Relaxed structures: In0.5Al0.1875Ga0.3125As/InAs0.625P0.375 on InP(001)

Each layer is strained to the substrate's lattice, and an alloy is one quasirandom cell.

A superlattice of the two layers (Al4As41Ga6In38P7), relaxed in r2SCAN:
96
Lattice="8.3226 0 0 0 8.3226 0 0 0 35.9909" pbc="T T T"
Ga 4.178 4.223 0.695
In 4.182 8.272 0.743
In 8.298 4.182 0.765
In 8.295 8.303 0.778
As 2.202 4.176 2.137
As 6.112 4.265 2.222
As 2.087 0.002 2.275
As 6.228 8.226 2.362
In 6.193 2.125 3.746
Al 6.202 6.205 3.732
In 2.136 2.132 3.753
In 2.121 6.206 3.768
As 8.208 6.131 5.139
As 0 2.191 5.244
As 4.279 6.241 5.26
As 4.167 2.081 5.38
Ga 8.283 4.193 6.633
In 8.286 8.293 6.639
Ga 4.193 4.194 6.654
Ga 4.199 8.29 6.665
As 2.075 4.272 7.937
As 6.24 4.17 8.047
As 2.184 8.219 8.048
As 6.137 0.005 8.158
In 2.114 2.121 9.44
Ga 6.202 2.125 9.445
Al 2.116 6.207 9.431
Al 6.211 6.213 9.441
As 0.002 6.238 10.695
As 8.211 2.082 10.822
As 4.166 6.124 10.824
As 4.269 2.192 10.944
In 8.284 4.202 12.327
In 4.202 8.284 12.324
In 8.275 8.278 12.319
Ga 4.206 4.199 12.356
As 2.174 4.163 13.729
As 2.075 0.003 13.807
As 6.154 4.278 13.863
As 6.241 8.205 13.943
In 2.094 2.104 15.329
In 6.232 2.099 15.335
In 2.099 6.223 15.328
Al 6.223 6.224 15.364
As 4.254 6.242 16.811
As 8.23 6.216 16.771
As 0.004 2.094 16.88
As 4.161 2.075 16.897
In 4.177 4.182 18.406
In 8.307 4.192 18.415
In 4.177 8.296 18.42
In 8.306 8.282 18.383
As 2.085 4.191 19.946
As 6.237 4.173 19.982
As 2.073 8.288 19.954
As 6.25 8.304 19.989
In 2.078 2.085 21.478
In 6.245 2.084 21.52
In 2.116 6.231 21.558
In 6.207 6.23 21.567
As 0.012 2.105 23.067
As 4.15 2.098 23.061
As 0.003 6.217 23.081
P 4.159 6.216 23.062
In 4.159 8.273 24.534
In 0.003 0.003 24.59
In 4.159 4.204 24.619
In 0.003 4.159 24.677
P 2.097 4.177 26.118
P 6.227 4.176 26.115
As 2.099 8.307 26.117
As 6.225 8.308 26.113
In 2.124 2.121 27.602
In 6.2 2.121 27.602
In 2.08 6.201 27.65
In 6.244 6.201 27.65
As 0.002 2.081 29.122
P 4.161 2.093 29.104
P 0.003 6.234 29.119
P 4.16 6.228 29.107
In 4.157 0.001 30.55
In 0.006 4.205 30.633
In 4.157 4.159 30.574
In 0.005 8.272 30.642
As 6.222 4.176 32.144
As 2.103 4.166 32.164
As 2.12 8.314 32.177
As 6.204 8.304 32.158
In 2.107 2.089 33.729
In 6.219 2.09 33.684
In 2.158 6.228 33.742
In 6.167 6.228 33.733
As 8.303 2.075 35.232
As 8.32 6.248 35.19
As 4.186 2.171 35.318
P 4.167 6.155 35.3
